Relaxed structures: Fd-3m Si(100) on P42/mnm GeO2(100)

5 cells of Si(100) on 6 of GeO2(100), with [031] along [001]; the film is strained by +2.5% and +0.4% in the plane and −1.2% along its normal. The learned potential PET-MAD placed the film on the substrate, for up to three pairs of terminations. DFT then relaxed up to 6 Å on each side of the interface, with the rest of the substrate held and the rest of the film rigid, and the same atoms of each slab alone.

The interface (Ge48H10O96Si85), relaxed in r2SCAN+rVV10:
239
Lattice="8.6258 0 0 0 8.7991 0 0 0 56" pbc="T T F"
O 2.874 1.603 7.134
O 5.75 1.603 7.134
O 8.625 1.603 7.134
O 2.874 6.002 7.134
O 5.75 6.002 7.134
O 8.625 6.002 7.134
Ge 1.437 2.125 8.106
Ge 4.312 2.125 8.106
Ge 7.187 2.125 8.106
Ge 1.437 6.524 8.106
Ge 4.312 6.524 8.106
Ge 7.187 6.524 8.106
O 0 3.203 8.877
O 2.876 3.203 8.877
O 5.751 3.203 8.877
O 0 7.603 8.877
O 2.876 7.603 8.877
O 5.751 7.603 8.877
O 1.438 0.923 9.491
O 4.313 0.923 9.491
O 7.188 0.923 9.491
O 1.438 5.323 9.491
O 4.313 5.323 9.491
O 7.188 5.323 9.491
Ge 0 0.002 10.305
Ge 2.875 0.002 10.305
Ge 5.751 0.002 10.305
Ge 0 4.402 10.305
Ge 2.875 4.402 10.305
Ge 5.751 4.402 10.305
O 1.438 3.545 11.149
O 4.313 3.545 11.149
O 7.189 3.545 11.149
O 1.438 7.944 11.149
O 4.313 7.944 11.149
O 7.189 7.944 11.149
O 0 1.345 11.657
O 2.875 1.345 11.657
O 5.751 1.345 11.657
O 0 5.744 11.657
O 2.875 5.744 11.657
O 5.751 5.744 11.657
Ge 1.438 2.2 12.508
Ge 4.313 2.2 12.508
Ge 7.188 2.2 12.508
Ge 1.438 6.599 12.508
Ge 4.313 6.599 12.508
Ge 7.188 6.599 12.508
O 0 3.055 13.363
O 2.875 3.055 13.363
O 5.751 3.055 13.363
O 0 7.455 13.363
O 2.875 7.455 13.363
O 5.751 7.455 13.363
O 1.438 0.856 13.852
O 4.313 0.856 13.852
O 7.188 0.856 13.852
O 1.438 5.255 13.852
O 4.313 5.255 13.852
O 7.188 5.255 13.852
Ge 0 0 14.707
Ge 2.875 0 14.707
Ge 5.751 0 14.707
Ge 0 4.4 14.707
Ge 2.875 4.4 14.707
Ge 5.751 4.4 14.707
O 1.438 3.544 15.563
O 4.313 3.544 15.563
O 7.188 3.544 15.563
O 1.438 7.943 15.563
O 4.313 7.943 15.563
O 7.188 7.943 15.563
O 0 1.344 16.052
O 2.875 1.344 16.052
O 5.751 1.344 16.052
O 0 5.744 16.052
O 2.875 5.744 16.052
O 5.751 5.744 16.052
Ge 1.438 2.2 16.907
Ge 4.313 2.2 16.907
Ge 7.188 2.2 16.907
Ge 1.438 6.599 16.907
Ge 4.313 6.599 16.907
Ge 7.188 6.599 16.907
O 0 3.055 17.763
O 2.875 3.055 17.763
O 5.751 3.055 17.763
O 0 7.455 17.763
O 2.875 7.455 17.763
O 5.751 7.455 17.763
O 1.438 0.856 18.251
O 4.313 0.856 18.251
O 7.188 0.856 18.251
O 1.438 5.255 18.251
O 4.313 5.255 18.251
O 7.188 5.255 18.251
Ge 0 0 19.107
Ge 2.875 0 19.107
Ge 5.751 0 19.107
Ge 0 4.4 19.107
Ge 2.875 4.4 19.107
Ge 5.751 4.4 19.107
O 1.421 3.548 19.947
O 4.328 3.529 19.93
O 4.315 7.93 19.95
O 7.201 3.553 19.957
O 1.416 7.924 19.969
O 7.196 7.937 19.967
O 2.861 1.316 20.402
O 2.878 5.732 20.427
O 5.787 1.345 20.464
O 5.766 5.72 20.471
O 8.598 5.724 20.498
O 8.617 1.329 20.55
Ge 4.305 2.192 21.278
Ge 1.483 2.253 21.304
Ge 7.191 2.292 21.306
Ge 1.453 6.524 21.292
Ge 4.318 6.625 21.323
Ge 7.146 6.584 21.345
O 2.914 3.016 22.083
O 5.763 7.509 22.146
O 5.757 3.043 22.184
O 0.029 3.078 22.228
O 2.817 7.436 22.153
O 8.616 7.438 22.202
O 4.273 0.723 22.518
O 4.329 5.321 22.613
O 1.478 0.922 22.726
O 1.425 5.249 22.703
O 7.154 0.935 22.847
O 7.207 5.31 22.853
Ge 0.019 0.089 23.195
Ge 5.637 0.231 23.568
Ge 5.666 4.388 23.621
Ge 0.021 4.467 23.617
Ge 2.901 8.684 23.618
Ge 2.981 4.571 23.72
O 7.612 3.302 24.579
O 5.146 1.554 24.68
O 6.117 7.731 24.656
O 3.02 6.146 24.846
O 0.412 8.519 24.81
O 0.61 5.151 25.21
Si 2.026 5.569 26
Si 4.972 2.187 26.2
Si 7.09 3.377 26.191
Si 6.398 7.609 26.312
Si 8.568 8.599 26.423
Si 3.221 3.705 27.136
Si 6.679 5.441 27.318
Si 8.376 1.896 27.478
Si 1.432 7.201 27.548
Si 5.022 0.238 27.551
Si 1.599 2.772 28.653
Si 4.885 4.599 28.651
Si 8.368 6.218 28.828
Si 3.231 8.1 28.774
Si 6.715 1.051 28.942
Si 2.366 1.046 30.095
Si 5.781 2.863 30.105
Si 0.677 4.473 30.094
Si 4.086 6.313 30.086
Si 7.558 8.024 30.155
Si 0.643 0.143 31.459
Si 4.093 1.903 31.459
Si 7.544 3.662 31.459
Si 2.368 5.422 31.459
Si 5.819 7.182 31.459
Si 4.957 0.143 32.793
Si 8.407 1.903 32.793
Si 3.231 3.662 32.793
Si 6.682 5.422 32.793
Si 1.506 7.182 32.793
Si 6.681 1.023 34.142
Si 1.506 2.783 34.142
Si 4.956 4.542 34.142
Si 8.406 6.302 34.142
Si 3.231 8.062 34.142
Si 2.369 1.023 35.475
Si 5.819 2.783 35.475
Si 0.643 4.542 35.475
Si 4.094 6.302 35.475
Si 7.544 8.062 35.475
Si 0.643 0.143 36.824
Si 4.093 1.903 36.824
Si 7.544 3.662 36.824
Si 2.368 5.422 36.824
Si 5.819 7.182 36.824
Si 4.957 0.143 38.158
Si 8.407 1.903 38.158
Si 3.231 3.662 38.158
Si 6.682 5.422 38.158
Si 1.506 7.182 38.158
Si 6.681 1.023 39.507
Si 1.506 2.783 39.507
Si 4.956 4.542 39.507
Si 8.406 6.302 39.507
Si 3.231 8.062 39.507
Si 2.369 1.023 40.84
Si 5.819 2.783 40.84
Si 0.643 4.542 40.84
Si 4.094 6.302 40.84
Si 7.544 8.062 40.84
Si 0.643 0.143 42.189
Si 4.093 1.903 42.189
Si 7.544 3.662 42.189
Si 2.368 5.422 42.189
Si 5.819 7.182 42.189
Si 4.957 0.143 43.518
Si 8.408 1.903 43.518
Si 3.232 3.663 43.518
Si 6.682 5.423 43.518
Si 1.507 7.182 43.518
Si 6.693 1.003 44.866
Si 1.517 2.763 44.866
Si 4.968 4.523 44.866
Si 8.418 6.282 44.866
Si 3.243 8.042 44.866
Si 2.381 1.001 46.199
Si 5.831 2.761 46.199
Si 0.655 4.521 46.199
Si 4.106 6.28 46.199
Si 7.556 8.04 46.199
Si 0.512 0.402 47.485
Si 3.963 2.161 47.485
Si 7.413 3.921 47.485
Si 2.238 5.681 47.485
Si 5.688 7.441 47.485
H 8.465 1.697 47.75
H 3.289 3.456 47.75
H 6.74 5.216 47.75
H 1.564 6.976 47.75
H 5.014 8.736 47.75
H 4.253 1.622 48.838
H 7.703 3.382 48.838
H 2.528 5.142 48.838
H 5.978 6.902 48.838
H 0.803 8.662 48.838

The strained slab of Fd-3m Si(100) alone (H10Si85), relaxed in r2SCAN+rVV10:
95
Lattice="8.6258 0 0 0 8.7991 0 0 0 35.84" pbc="T T F"
Si 1.856 4.798 6.589
Si 6.647 7.182 6.574
Si 1.399 0.08 6.656
Si 3.398 1.095 7.126
Si 8.508 3.793 7.169
Si 6.736 5.186 7.812
Si 1.63 6.829 7.826
Si 5.08 8.423 7.848
Si 0.014 1.543 7.878
Si 3.207 3.328 7.856
Si 6.795 0.69 9.143
Si 5.046 4.166 9.139
Si 8.502 6.067 9.226
Si 3.363 7.589 9.254
Si 1.626 2.422 9.371
Si 5.92 2.432 10.516
Si 2.503 0.592 10.586
Si 0.73 4.254 10.58
Si 4.236 5.874 10.585
Si 7.617 7.773 10.575
Si 4.201 1.547 11.921
Si 7.651 3.307 11.921
Si 2.476 5.066 11.921
Si 5.926 6.826 11.921
Si 0.751 8.586 11.921
Si 8.514 1.547 13.255
Si 3.339 3.307 13.255
Si 6.789 5.066 13.255
Si 1.614 6.826 13.255
Si 5.064 8.586 13.255
Si 6.789 0.667 14.604
Si 1.613 2.427 14.604
Si 5.064 4.187 14.604
Si 8.514 5.947 14.604
Si 3.338 7.706 14.604
Si 2.476 0.667 15.937
Si 5.927 2.427 15.937
Si 0.751 4.187 15.937
Si 4.202 5.946 15.937
Si 7.652 7.706 15.937
Si 4.201 1.547 17.287
Si 7.651 3.307 17.287
Si 2.476 5.066 17.287
Si 5.926 6.826 17.287
Si 0.751 8.586 17.287
Si 8.514 1.547 18.62
Si 3.339 3.307 18.62
Si 6.789 5.066 18.62
Si 1.614 6.826 18.62
Si 5.064 8.586 18.62
Si 6.789 0.667 19.969
Si 1.613 2.427 19.969
Si 5.064 4.187 19.969
Si 8.514 5.947 19.969
Si 3.338 7.706 19.969
Si 2.476 0.667 21.302
Si 5.927 2.427 21.302
Si 0.751 4.187 21.302
Si 4.202 5.946 21.302
Si 7.652 7.706 21.302
Si 4.201 1.547 22.651
Si 7.651 3.307 22.651
Si 2.476 5.066 22.651
Si 5.926 6.826 22.651
Si 0.751 8.586 22.651
Si 8.515 1.547 23.981
Si 3.34 3.307 23.981
Si 6.79 5.067 23.981
Si 1.615 6.827 23.981
Si 5.065 8.586 23.981
Si 6.801 0.647 25.328
Si 1.625 2.407 25.328
Si 5.075 4.167 25.328
Si 8.526 5.927 25.328
Si 3.35 7.686 25.328
Si 2.488 0.645 26.661
Si 5.939 2.405 26.661
Si 0.763 4.165 26.661
Si 4.213 5.925 26.661
Si 7.664 7.684 26.661
Si 0.62 0.046 27.947
Si 4.07 1.806 27.947
Si 7.521 3.565 27.947
Si 2.345 5.325 27.947
Si 5.796 7.085 27.947
H 8.572 1.341 28.212
H 3.397 3.101 28.212
H 6.847 4.86 28.212
H 1.672 6.62 28.212
H 5.122 8.38 28.212
H 4.361 1.266 29.3
H 7.811 3.026 29.3
H 2.636 4.786 29.3
H 6.086 6.546 29.3
H 0.91 8.306 29.3
